Relaxed surfaces of Y2FeRh3 (P63/mmc)

Miller indices refer to the conventional cell with roughly a = 5.4 Å, c = 8.2 Å. A slab's termination, or an adsorbate's site, needn't be the most stable one. Unless it was free, the lattice is the bulk crystal's, which may come from another functional.

A (10-10) slab (8 Fe, 24 Rh and 16 Y atoms), relaxed in r2SCAN:
48
Lattice="5.4828 0 0 0 8.0564 0 0 0 32.746" pbc="T T F"
Y 2.741 4.358 7.634
Y 2.741 7.727 7.634
Rh 0 6.042 7.658
Rh 1.406 2.014 8.601
Rh 4.076 2.014 8.601
Fe 0 4.049 9.197
Fe 0 8.036 9.197
Rh 1.382 6.042 9.982
Rh 4.1 6.042 9.982
Y 2.741 0.472 10.833
Y 2.741 3.557 10.833
Rh 0 2.014 10.871
Y 0 4.511 12.406
Rh 2.741 6.042 12.387
Y 0 7.573 12.406
Rh 1.368 2.014 13.211
Rh 4.114 2.014 13.211
Fe 2.741 4.032 14.001
Fe 2.741 8.053 14.001
Rh 1.367 6.042 14.783
Rh 4.116 6.042 14.783
Y 0 0.477 15.575
Rh 2.741 2.014 15.591
Y 0 3.551 15.575
Y 2.741 4.505 17.171
Rh 0 6.042 17.155
Y 2.741 7.58 17.171
Rh 1.374 2.014 17.963
Rh 4.108 2.014 17.963
Fe 0 0.004 18.745
Fe 0 4.024 18.745
Rh 1.373 6.042 19.536
Rh 4.11 6.042 19.536
Y 2.741 0.483 20.34
Y 2.741 3.545 20.34
Rh 0 2.014 20.359
Y 0 4.5 21.913
Rh 2.741 6.042 21.875
Y 0 7.585 21.913
Rh 1.359 2.014 22.764
Rh 4.124 2.014 22.764
Fe 2.741 0.021 23.549
Fe 2.741 4.008 23.549
Rh 1.335 6.042 24.145
Rh 4.148 6.042 24.145
Y 0 0.33 25.112
Rh 2.741 2.014 25.087
Y 0 3.699 25.112

A (10-12) slab (8 Fe, 24 Rh and 16 Y atoms), relaxed in r2SCAN:
48
Lattice="5.4828 0 0 0 12.4694 0 0 0 27.3003" pbc="T T F"
Y 2.741 6.09 7.807
Y 0 0.56 8.336
Rh 1.372 3.412 8.285
Rh 4.11 3.412 8.285
Rh 2.741 9.025 8.724
Fe 2.741 11.458 9.054
Fe 0 5.207 9.212
Y 0 9.545 9.347
Rh 2.741 1.471 9.452
Rh 1.397 7.076 10.113
Rh 4.085 7.076 10.113
Y 2.741 4.302 10.549
Y 0 2.476 10.755
Rh 1.327 12.113 10.975
Rh 4.156 12.113 10.975
Y 2.741 9.417 11.421
Rh 0 5.306 11.704
Fe 2.741 1.486 12.093
Fe 0 7.853 12.115
Rh 0 10.366 12.559
Y 2.741 6.343 12.79
Rh 1.372 3.416 13.152
Rh 4.111 3.416 13.152
Y 0 0.653 13.467
Y 2.741 11.329 13.833
Rh 1.369 8.566 14.148
Rh 4.113 8.566 14.148
Y 0 5.64 14.51
Rh 2.741 1.617 14.742
Fe 2.741 4.129 15.185
Fe 0 10.496 15.207
Rh 2.741 6.677 15.596
Y 0 2.566 15.88
Rh 1.414 12.339 16.326
Rh 4.068 12.339 16.326
Y 2.741 9.507 16.546
Y 0 7.681 16.751
Rh 1.344 4.907 17.187
Rh 4.139 4.907 17.187
Rh 0 10.512 17.848
Y 2.741 2.438 17.954
Fe 2.741 6.776 18.089
Fe 0 0.524 18.246
Rh 0 2.958 18.576
Rh 1.369 8.571 19.016
Rh 4.114 8.571 19.016
Y 2.741 11.422 18.965
Y 0 5.89 19.493

A (10-11) slab (12 Fe, 36 Rh and 24 Y atoms), relaxed in r2SCAN:
72
Lattice="9.7451 0 0 3.0847 10.5416 0 0 0 27.5769" pbc="T T F"
Fe 3.195 10.518 7.823
Rh 7.553 0.662 8.208
Y 4.418 1.566 8.19
Rh 8.888 5.983 8.209
Y 5.959 6.841 8.185
Y 8.935 3.086 8.605
Y 10.45 8.428 8.594
Rh 3.965 8.824 9.349
Rh 1.676 0.988 9.352
Rh 2.597 3.526 9.478
Rh 3.376 6.177 9.478
Fe 4.906 4.296 9.814
Fe 6.322 9.59 9.766
Rh 8.738 10.344 10.022
Rh 6.478 2.37 10.062
Rh 7.26 5.077 10.1
Rh 7.948 7.669 10.067
Y 10.203 5.618 10.503
Y 8.62 0.332 10.628
Rh 0.866 2.623 11.305
Rh 2.385 7.889 11.283
Y 3.741 1.786 11.369
Y 5.256 7.034 11.37
Fe 8.207 3.324 11.725
Fe 9.724 8.604 11.691
Rh 7.287 9.333 12.109
Rh 5.781 4.023 12.157
Y 2.925 4.864 12.202
Y 4.474 10.147 12.214
Y 6.289 1.028 12.892
Y 7.839 6.294 12.851
Rh 9.117 1.632 13.424
Rh 9.891 4.261 13.404
Rh 10.645 6.901 13.385
Rh 11.409 9.522 13.401
Fe 1.798 2.347 13.8
Fe 3.319 7.619 13.777
Rh 3.454 0.443 14.175
Rh 4.218 3.064 14.192
Rh 4.972 5.705 14.173
Rh 5.745 8.334 14.153
Y 7.023 3.671 14.726
Y 8.574 8.937 14.684
Y 2.192 5.101 15.375
Rh 9.082 5.942 15.42
Y 3.728 10.36 15.363
Rh 7.576 0.633 15.467
Fe 5.139 1.361 15.885
Fe 6.656 6.641 15.852
Y 9.607 2.931 16.207
Y 11.122 8.18 16.207
Rh 2.733 2.076 16.294
Rh 4.252 7.343 16.271
Y 6.243 9.633 16.948
Y 4.66 4.348 17.073
Rh 6.915 2.296 17.509
Rh 7.603 4.889 17.477
Rh 8.385 7.595 17.514
Rh 9.21 10.164 17.554
Fe 8.541 0.376 17.811
Fe 9.957 5.67 17.762
Rh 1.741 3.788 18.099
Rh 2.521 6.439 18.098
Rh 1.153 1.142 18.227
Rh 3.441 8.978 18.225
Y 4.412 1.537 18.982
Y 5.928 6.879 18.972
Y 8.904 3.125 19.391
Rh 5.975 3.983 19.368
Y 10.445 8.4 19.386
Rh 7.31 9.304 19.368
Fe 5.007 9.989 19.753

A (0001) slab (8 Fe, 24 Rh and 16 Y atoms), relaxed in r2SCAN:
48
Lattice="5.4828 0 0 0 9.5174 0 0 0 31.4128" pbc="T T F"
Fe 2.741 4.748 7.85
Y 0 6.488 8.201
Y 2.741 1.496 8.279
Rh 1.327 3.922 9.596
Rh 4.156 3.922 9.596
Rh 2.741 6.402 9.571
Rh 0 1.586 9.742
Rh 1.379 8.723 9.729
Rh 4.104 8.723 9.729
Y 0 6.345 11.243
Y 2.741 1.591 11.274
Fe 2.741 4.764 11.577
Fe 0 -0.001 11.693
Y 0 3.164 12.164
Y 2.741 7.943 12.165
Rh 1.372 0.794 13.716
Rh 4.111 0.794 13.716
Rh 2.741 3.187 13.669
Rh 1.376 5.549 13.666
Rh 4.106 5.549 13.666
Rh 0 7.933 13.703
Y 0 3.174 15.232
Y 2.741 7.934 15.251
Fe 2.741 4.765 15.693
Fe 0 9.511 15.72
Y 2.741 1.585 16.181
Y 0 6.341 16.162
Rh 0 1.572 17.743
Rh 1.369 3.964 17.697
Rh 4.113 3.964 17.697
Rh 2.741 6.343 17.71
Rh 1.365 8.727 17.747
Rh 4.118 8.727 17.747
Y 2.741 1.594 19.249
Y 0 6.332 19.249
Fe 2.741 4.759 19.72
Fe 0 9.512 19.836
Y 0 3.167 20.139
Y 2.741 7.931 20.17
Rh 2.741 3.173 21.671
Rh 1.362 5.553 21.683
Rh 4.12 5.553 21.683
Rh 1.414 0.837 21.817
Rh 4.069 0.837 21.817
Rh 0 7.874 21.843
Y 0 3.265 23.134
Y 2.741 7.789 23.212
Fe 0 0.011 23.563

A (11-22) slab (12 Fe, 36 Rh and 24 Y atoms), relaxed in r2SCAN:
72
Lattice="9.5174 0 0 0 9.7451 0 0 0 28.8981" pbc="T T F"
Rh 1.602 1.363 7.995
Y 6.403 0.638 8.392
Y 7.881 5.324 8.455
Rh 3.936 2.129 8.837
Fe 4.821 4.556 8.88
Rh 0.837 6.901 8.873
Y 3.122 9.065 8.929
Fe 0.017 9.42 8.884
Rh 8.775 2.09 8.967
Y 1.637 4.267 8.98
Rh 5.477 6.906 8.966
Rh 6.397 3.033 9.922
Rh 7.869 7.856 9.901
Y 1.609 1.681 10.79
Y 3.171 6.588 10.831
Rh 5.561 8.681 10.947
Fe 4.775 1.321 11.031
Rh 8.733 3.789 10.995
Rh 3.956 3.748 11.055
Fe 9.504 6.182 11.055
Rh 0.78 8.577 11.088
Y 7.933 0.881 11.33
Y 6.344 5.769 11.353
Rh 3.171 9.37 12.149
Rh 1.589 4.499 12.171
Y 6.352 3.224 13.062
Y 7.932 8.099 13.071
Rh 0.802 0.387 13.323
Rh 5.546 0.41 13.301
Fe 9.512 2.84 13.301
Rh 3.959 5.281 13.32
Rh 8.729 5.273 13.326
Fe 4.765 7.724 13.287
Y 3.179 2.454 13.584
Y 1.579 7.31 13.609
Rh 7.94 1.169 14.447
Rh 6.336 6.052 14.452
Y 1.579 4.767 15.315
Y 3.18 9.656 15.289
Rh 0.8 1.939 15.579
Rh 5.547 1.948 15.573
Fe 4.764 4.381 15.598
Rh 3.956 6.833 15.576
Rh 8.73 6.81 15.598
Fe 9.511 9.242 15.611
Y 7.924 3.996 15.837
Y 6.344 8.867 15.828
Rh 3.17 2.722 16.728
Rh 1.588 7.596 16.75
Y 7.932 1.452 17.546
Y 6.344 6.34 17.569
Fe 4.772 1.039 17.843
Rh 0.803 3.472 17.843
Rh 3.979 8.389 17.811
Rh 5.543 3.432 17.904
Fe 9.501 5.9 17.868
Rh 8.715 8.285 17.951
Y 1.587 0.633 18.067
Y 3.149 5.54 18.108
Rh 7.879 4.187 18.976
Rh 6.408 9.11 18.998
Rh 8.799 0.314 19.932
Y 3.122 2.954 19.918
Rh 5.501 5.131 19.932
Rh 3.921 0.319 20.026
Fe 9.455 2.664 20.019
Fe 4.742 7.546 20.014
Y 1.637 7.901 19.97
Rh 0.822 5.092 20.061
Y 6.395 1.897 20.444
Y 7.874 6.582 20.507
Rh 3.157 5.858 20.904
